Relaxed crystal structures

Li3Fe2O5 (C2/m), relaxed in r2SCAN:
{"group": "C2/m", "cell": {"a": 4.989, "b": 14.645, "c": 5, "beta": 108.28}, "sites": [["Li", "2a", 0, 0, 0], ["Li", "2d", 0, 0.5, 0.5], ["Li", "4h", 0, 0.0944, 0.5], ["Li", "4h", 0, 0.3002, 0.5], ["Fe", "4g", 0, 0.1989, 0], ["Fe", "4g", 0, 0.4038, 0], ["O", "4i", 0.7325, 0, 0.2381], ["O", "8j", 0.744, 0.198, 0.2338], ["O", "8j", 0.7678, 0.3962, 0.2175]]}

Li3Fe2O5 (C2/m), relaxed in r2SCAN:
{"group": "C2/m", "cell": {"a": 4.973, "b": 14.41, "c": 5.004, "beta": 108.71}, "sites": [["Li", "2a", 0, 0, 0], ["Li", "2d", 0, 0.5, 0.5], ["Li", "4h", 0, 0.0969, 0.5], ["Li", "4h", 0, 0.3046, 0.5], ["Fe", "4g", 0, 0.1968, 0], ["Fe", "4g", 0, 0.4035, 0], ["O", "4i", 0.7165, 0, 0.2212], ["O", "8j", 0.7366, 0.1942, 0.2304], ["O", "8j", 0.7669, 0.3977, 0.2237]]}

Li3Fe5O12 (R3), relaxed in r2SCAN:
{"group": "R3", "cell": {"a": 4.813, "c": 27.227}, "sites": [["Fe", "3a", 0, 0, 0.0804], ["Li", "3a", 0, 0, 0.1813], ["Fe", "3a", 0, 0, 0.3233], ["Fe", "3a", 0, 0, 0.4236], ["Fe", "3a", 0, 0, 0.5824], ["Li", "3a", 0, 0, 0.6852], ["Li", "3a", 0, 0, 0.8206], ["Fe", "3a", 0, 0, 0.9206], ["O", "9b", 0.6482, 0.694, 0.0454], ["O", "9b", 0.6768, 0.9733, 0.1213], ["O", "9b", 0.6602, 0.7035, 0.549], ["O", "9b", 0.6766, 0.9852, 0.6244]]}

Li3Fe5O12 (R3), relaxed in r2SCAN+U:
{"group": "R3", "cell": {"a": 4.917, "c": 27.539}, "sites": [["Fe", "3a", 0, 0, 0.0804], ["Li", "3a", 0, 0, 0.1867], ["Fe", "3a", 0, 0, 0.3196], ["Fe", "3a", 0, 0, 0.4209], ["Fe", "3a", 0, 0, 0.5773], ["Li", "3a", 0, 0, 0.6785], ["Li", "3a", 0, 0, 0.8223], ["Fe", "3a", 0, 0, 0.9231], ["O", "9b", 0.6476, 0.7023, 0.0442], ["O", "9b", 0.6735, 0.9637, 0.1199], ["O", "9b", 0.672, 0.7118, 0.5454], ["O", "9b", 0.6958, 1.0029, 0.624]]}
